Relaxed structures from a DFT study of an adlayer of NO on Si-terminated tetragonal MoSi2(112)

They can include metastable forms and reference structures, such as a clean host or a free molecule. Learned potentials proposed many of the starting structures, and made any amorphous part.

A slab (Mo24N13O13Si60), relaxed in rev-vdW-DF2 with the first 48 atoms held:
110
Lattice="12.8556 0 0 -3.222 9.6417 0 0 0 25" pbc="T T F"
Si 3.178 3.18 6
Si 9.606 3.18 6
Si -0.039 6.394 6
Si 6.389 6.394 6
Si 3.172 9.608 6
Si 9.6 9.608 6
Si 5.609 2.397 6.673
Si 12.036 2.397 6.673
Si 2.392 5.611 6.673
Si 8.82 5.611 6.673
Si -0.825 8.825 6.673
Si 5.603 8.825 6.673
Mo 1.581 1.583 7.321
Mo 8.009 1.583 7.321
Mo 4.793 4.797 7.321
Mo 11.22 4.797 7.321
Mo 1.576 8.011 7.321
Mo 8.004 8.011 7.321
Si 3.982 0.769 7.968
Si 10.41 0.769 7.968
Si 0.765 3.983 7.968
Si 7.193 3.983 7.968
Si 3.977 7.197 7.968
Si 10.404 7.197 7.968
Si 3.196 3.199 8.641
Si 9.624 3.199 8.641
Si -0.02 6.413 8.641
Si 6.407 6.413 8.641
Si 3.191 9.627 8.641
Si 9.619 9.627 8.641
Mo 5.597 2.385 9.289
Mo 12.024 2.385 9.289
Mo 2.38 5.599 9.289
Mo 8.808 5.599 9.289
Mo -0.836 8.813 9.289
Mo 5.591 8.813 9.289
Si 1.57 1.571 9.937
Si 7.997 1.571 9.937
Si 4.781 4.785 9.937
Si 11.209 4.785 9.937
Si 1.564 7.999 9.937
Si 7.992 7.999 9.937
Si 4 0.787 10.609
Si 10.428 0.787 10.609
Si 0.784 4.001 10.609
Si 7.212 4.001 10.609
Si 3.995 7.215 10.609
Si 10.423 7.215 10.609
Mo 9.617 3.169 11.169
Mo -0.039 6.393 11.227
Mo 6.439 6.408 11.196
Mo 6.386 0.011 11.342
Mo 9.625 9.608 11.385
Mo 3.198 3.227 11.454
Si -0.738 8.815 11.918
Si 5.569 8.8 11.923
Si 5.637 2.432 11.959
Si 11.997 2.386 12.002
Si 8.816 5.496 11.961
Si 2.356 5.587 12.109
Si 4.949 4.837 12.469
Si 11.246 4.752 12.489
Si 8.122 7.832 12.485
Si 1.634 7.88 12.488
Si 8.085 1.747 12.559
Si 1.658 1.622 12.735
Mo 4.127 0.758 13.143
Mo -2.34 7.005 13.1
Mo 4.106 7.183 13.132
Mo 10.396 0.921 13.198
Mo 0.635 4.081 13.228
Mo 7.267 4.074 13.234
N 7.343 8.661 13.948
Si -3.087 9.465 13.876
Si 3.438 9.555 13.966
N 1.796 8.634 14.144
Si 3.382 3.445 14.298
Si 8.844 5.895 14.633
N 1.032 1.127 14.689
N 10.165 2.119 14.744
N 4.445 2.165 14.662
N -2.192 8.215 14.677
Si -0.915 5.624 14.829
Si 5.819 8.114 14.752
O 8.274 9.431 14.756
Si 8.965 3.373 14.877
Si 1.865 5.477 14.897
O 4.533 5.959 14.898
O 0.699 9.224 14.925
Si -0.062 2.587 15.063
N 1.732 3.673 15.071
Si 6.188 5.347 15.091
N 3.526 4.982 15.251
N 4.579 9.186 15.303
N 7.207 3.159 15.371
Si 6.468 1.572 15.534
Si -0.762 8.57 15.614
O 2.002 0.695 15.685
O 11.26 2.211 15.687
N 9.648 4.727 15.67
O 8.056 6.957 15.731
N -0.072 6.901 15.797
N 6.615 6.899 15.763
O 1.36 6.673 15.934
O 4.874 1.831 16.022
O 10.994 4.929 16.068
O -2.276 8.026 16.215
O 0.944 3.216 16.256
O 6.548 4.174 16.252
O 7.574 0.595 16.392

A slab (Mo24N13O13Si60), relaxed in rev-vdW-DF2 with the first 48 atoms held:
110
Lattice="12.8556 0 0 -3.222 9.6417 0 0 0 25" pbc="T T F"
Si 3.178 3.18 6
Si 9.606 3.18 6
Si -0.039 6.394 6
Si 6.389 6.394 6
Si 3.172 9.608 6
Si 9.6 9.608 6
Si 5.609 2.397 6.673
Si 12.036 2.397 6.673
Si 2.392 5.611 6.673
Si 8.82 5.611 6.673
Si -0.825 8.825 6.673
Si 5.603 8.825 6.673
Mo 1.581 1.583 7.321
Mo 8.009 1.583 7.321
Mo 4.793 4.797 7.321
Mo 11.22 4.797 7.321
Mo 1.576 8.011 7.321
Mo 8.004 8.011 7.321
Si 3.982 0.769 7.968
Si 10.41 0.769 7.968
Si 0.765 3.983 7.968
Si 7.193 3.983 7.968
Si 3.977 7.197 7.968
Si 10.404 7.197 7.968
Si 3.196 3.199 8.641
Si 9.624 3.199 8.641
Si -0.02 6.413 8.641
Si 6.407 6.413 8.641
Si 3.191 9.627 8.641
Si 9.619 9.627 8.641
Mo 5.597 2.385 9.289
Mo 12.024 2.385 9.289
Mo 2.38 5.599 9.289
Mo 8.808 5.599 9.289
Mo -0.836 8.813 9.289
Mo 5.591 8.813 9.289
Si 1.57 1.571 9.937
Si 7.997 1.571 9.937
Si 4.781 4.785 9.937
Si 11.209 4.785 9.937
Si 1.564 7.999 9.937
Si 7.992 7.999 9.937
Si 4 0.787 10.609
Si 10.428 0.787 10.609
Si 0.784 4.001 10.609
Si 7.212 4.001 10.609
Si 3.995 7.215 10.609
Si 10.423 7.215 10.609
Mo 9.616 3.18 11.162
Mo -0.049 6.398 11.223
Mo 6.428 6.405 11.198
Mo 3.172 9.623 11.271
Mo 9.611 9.616 11.392
Mo 3.183 3.191 11.463
Si -0.752 8.834 11.918
Si 5.559 8.853 11.902
Si 5.656 2.385 11.996
Si 12.002 2.409 11.995
Si 8.803 5.501 11.963
Si 2.385 5.557 12.066
Si 8.075 1.74 12.539
Si 4.918 4.799 12.476
Si 11.234 4.771 12.492
Si 1.632 7.806 12.485
Si 8.083 7.849 12.497
Si 1.654 1.632 12.783
Mo 10.484 7.018 13.113
Mo 4.147 7.191 13.101
Mo 4.218 0.747 13.206
Mo 10.388 0.956 13.183
Mo 7.227 4.079 13.23
Mo 0.622 4.121 13.253
N 7.291 8.701 13.945
Si 3.202 9.283 13.891
Si -3.14 9.492 13.878
N 1.591 8.415 14.203
Si 3.293 3.531 14.381
Si 8.776 5.886 14.607
N 0.984 1.156 14.704
N 10.109 2.138 14.728
N -2.289 8.23 14.699
N 4.347 2.268 14.819
Si 5.749 8.231 14.8
O 8.224 9.471 14.755
Si 8.86 3.344 14.884
Si -1.012 5.656 14.884
O 0.509 9.198 14.881
Si 1.758 5.551 14.987
O 4.46 6.028 14.962
Si -0.129 2.618 15.065
N 1.654 3.738 15.14
Si 6.104 5.392 15.056
N 7.193 0.428 15.21
Si 6.05 1.738 15.235
N 3.439 5.077 15.299
N 7.06 3.167 15.36
O 11.192 2.233 15.68
N 9.544 4.712 15.661
N 6.562 6.936 15.714
O 7.994 6.983 15.679
Si -0.893 8.588 15.678
O 1.892 0.712 15.751
O 5.185 9.467 15.825
N -0.207 6.912 15.925
O 10.884 4.911 16.087
O 1.215 6.665 16.102
O 4.709 1.79 16.235
O 6.421 4.203 16.212
O -2.422 8.043 16.231
O 0.845 3.24 16.286
